Relaxed structures: TiNbGa6

In TiNbGa6, one Ga atom in 24 (next to 8 Ga and 4 Nb) was replaced by Si or Pb. All runs used one cell of 32 atoms, in which the atoms and the lattice relaxed.

TiNbGa6 (P4/mmm), relaxed in PBEsol:
{"group": "P4/mmm", "cell": {"a": 3.754, "c": 8.699}, "sites": [["Ga", "1b", 0, 0, 0.5], ["Ga", "1c", 0.5, 0.5, 0], ["Ga", "4i", 0, 0.5, 0.2471], ["Nb", "1d", 0.5, 0.5, 0.5], ["Ti", "1a", 0, 0, 0]]}

Si substituting for Ga (next to 8 Ga and 4 Nb) in TiNbGa6 (P4/mmm), 1 in 24, relaxed in r2SCAN:
{"group": "I4/mmm", "cell": {"a": 7.522, "c": 17.503}, "sites": [["Ga", "2b", 0, 0, 0.5], ["Ga", "4c", 0, 0.5, 0], ["Ga", "8f", 0.25, 0.25, 0.25], ["Ga", "16n", 0, 0.2491, 0.1275], ["Ga", "16n", 0, 0.2505, 0.3739], ["Nb", "8h", 0.2444, 0.2444, 0], ["Si", "2a", 0, 0, 0], ["Ti", "4d", 0, 0.5, 0.25], ["Ti", "4e", 0, 0, 0.2514]]}

Si substituting for Ga (next to 8 Ga and 4 Nb) in TiNbGa6 (P4/mmm), 1 in 24, relaxed in PBEsol:
{"group": "I4/mmm", "cell": {"a": 7.491, "c": 17.397}, "sites": [["Ga", "2b", 0, 0, 0.5], ["Ga", "4c", 0, 0.5, 0], ["Ga", "8f", 0.25, 0.25, 0.25], ["Ga", "16n", 0, 0.2491, 0.1276], ["Ga", "16n", 0, 0.2505, 0.3738], ["Nb", "8h", 0.2444, 0.2444, 0], ["Si", "2a", 0, 0, 0], ["Ti", "4d", 0, 0.5, 0.25], ["Ti", "4e", 0, 0, 0.2514]]}

Pb substituting for Ga (next to 8 Ga and 4 Nb) in TiNbGa6 (P4/mmm), 1 in 24, relaxed in r2SCAN:
{"group": "I4/mmm", "cell": {"a": 7.618, "c": 17.577}, "sites": [["Ga", "2b", 0, 0, 0.5], ["Ga", "4c", 0, 0.5, 0], ["Ga", "8f", 0.25, 0.25, 0.25], ["Ga", "16n", 0, 0.2477, 0.3729], ["Ga", "16n", 0, 0.2563, 0.1298], ["Nb", "8h", 0.2426, 0.2426, 0.5], ["Pb", "2a", 0, 0, 0], ["Ti", "4d", 0, 0.5, 0.25], ["Ti", "4e", 0, 0, 0.249]]}

Pb substituting for Ga (next to 8 Ga and 4 Nb) in TiNbGa6 (P4/mmm), 1 in 24, relaxed in PBEsol:
{"group": "I4/mmm", "cell": {"a": 7.583, "c": 17.473}, "sites": [["Ga", "2b", 0, 0, 0.5], ["Ga", "4c", 0, 0.5, 0], ["Ga", "8f", 0.25, 0.25, 0.25], ["Ga", "16n", 0, 0.2477, 0.3729], ["Ga", "16n", 0, 0.2561, 0.1297], ["Nb", "8h", 0.2425, 0.2425, 0.5], ["Pb", "2a", 0, 0, 0], ["Ti", "4d", 0, 0.5, 0.25], ["Ti", "4e", 0, 0, 0.249]]}
